Relaxed structures from a DFT study of Cl on O's site in Cu2O (Pn-3m)

They can include metastable forms, forms that only their symmetry keeps from distorting, and reference structures, such as a clean host or a free molecule. Many lattices were held, and may come from another functional. Learned potentials proposed many of the starting structures, and made any amorphous part.

A supercell with the defect (1 Cl, 80 Cu and 39 O atoms, charge +1), relaxed in r2SCAN:
120
Lattice="-8.494 4.247 8.494 8.494 -8.494 4.247 8.494 4.247 8.494" pbc="T T T"
Cu 2.227 0.035 2.249
O 3.251 -1.087 3.265
Cu 6.377 -6.364 4.236
Cu 4.226 -4.215 4.254
Cu 2.132 -2.13 4.275
Cu -0.002 0.003 4.264
Cu 4.297 0.013 4.304
Cu -2.15 2.124 4.27
Cu 2.126 2.128 4.273
Cu 8.661 -8.358 4.45
O 5.316 -3.183 5.308
O -3.201 1.052 5.317
O 1.056 1.071 5.32
O 5.352 1.108 5.345
Cu 6.357 -4.237 6.378
Cu 4.225 -2.152 6.361
Cu 0.001 -2.113 6.361
Cu 8.49 -2.132 6.366
Cu -2.11 0.017 6.362
Cu 2.091 -0.019 6.365
Cu 6.377 -0.003 6.379
Cu -4.251 2.123 6.374
Cu -0.005 2.129 6.377
Cu 4.246 2.137 6.38
Cu 8.53 -6.298 6.475
O 3.106 -1.14 7.401
O 7.42 -1.081 7.427
O -1.024 -1.023 7.412
O -5.312 3.187 7.432
O -1.068 3.187 7.431
O 3.177 3.187 7.431
Cl 7.434 3.187 7.431
O 7.381 -5.287 7.469
Cu 4.265 -4.243 8.471
Cu 8.469 -4.238 8.509
Cu 2.063 -2.179 8.504
Cu 6.361 -2.142 8.493
Cu 10.599 -2.116 8.486
Cu 4.133 -0.123 8.519
Cu 0.015 0.024 8.494
Cu 8.471 -0.008 8.476
Cu -2.131 2.132 8.489
Cu 2.116 2.127 8.493
Cu 4.245 4.237 8.482
Cu 6.196 1.933 8.627
O 9.56 -3.192 9.544
O -3.192 1.077 9.549
O 9.504 1.098 9.509
O 1.01 -3.219 9.6
O 5.302 -3.198 9.561
O 1.066 1.071 9.566
O 5.143 0.871 9.678
Cu 2.117 -4.256 10.626
Cu 6.363 -4.254 10.62
Cu 10.61 -4.248 10.615
Cu -0.024 -2.113 10.633
Cu 4.236 -2.148 10.619
Cu 8.509 -2.144 10.614
Cu 12.627 -1.998 10.589
Cu -2.133 0.021 10.616
Cu 2.106 -0.005 10.623
Cu 10.558 0.057 10.605
Cu -4.229 2.123 10.638
Cu -0.025 2.118 10.6
Cu 8.478 2.135 10.619
Cu -2.151 4.25 10.592
Cu 2.127 4.245 10.588
Cu 6.383 4.233 10.624
Cu 6.323 -0.101 10.683
Cu 4.17 2.057 10.674
O -1.113 3.166 11.639
O 3.192 -1.056 11.658
O 7.47 -1.096 11.696
O -1.074 -1.04 11.681
O 11.601 -0.981 11.708
O 3.171 3.206 11.679
O 7.435 3.185 11.695
Cu 0.037 4.177 12.635
Cu 4.243 -4.243 12.736
Cu 8.49 -4.249 12.733
Cu 6.384 -2.136 12.747
Cu 10.586 -2.101 12.744
Cu -0.004 0.011 12.743
Cu 4.241 -0.002 12.743
Cu 8.495 -0.007 12.748
Cu -2.136 2.117 12.731
Cu 2.123 2.121 12.734
Cu 6.366 2.122 12.747
Cu 4.256 4.241 12.733
Cu 2.193 -2.06 12.806
O 1.22 5.177 13.607
O 5.294 -3.172 13.792
O 9.551 -3.192 13.789
O 13.845 -3.228 13.765
O 1.065 1.063 13.801
O 5.299 1.064 13.801
O 9.537 1.063 13.801
O 1.22 -3.051 13.997
Cu 0.169 6.236 14.662
Cu 8.492 -2.123 14.845
Cu 12.79 -2.133 14.806
Cu 10.626 0.009 14.834
Cu 2.192 4.186 14.797
Cu 4.256 -2.114 14.87
Cu 2.123 0.005 14.868
Cu 6.366 0.004 14.853
Cu 4.241 2.128 14.86
O 11.744 -1.033 15.845
O 3.17 -1.079 15.924
O 7.434 -1.057 15.907
O 3.193 3.182 15.946
Cu 10.721 -2.155 16.86
Cu 4.17 0.07 16.928
Cu 6.324 2.227 16.92
Cu 6.383 -2.105 16.978
Cu 8.477 -0.008 16.984
Cu 4.236 4.274 16.985
Cu 2.117 6.381 16.976
O 5.144 1.255 17.925
Cu 6.201 0.194 18.971

The perfect crystal (Cu2O), relaxed in r2SCAN with the lattice held:
{"group": "Pn-3m", "origin": 2, "cell": {"a": 4.247}, "sites": [["Cu", "4b", 0, 0, 0], ["O", "2a", 0.25, 0.25, 0.25]]}
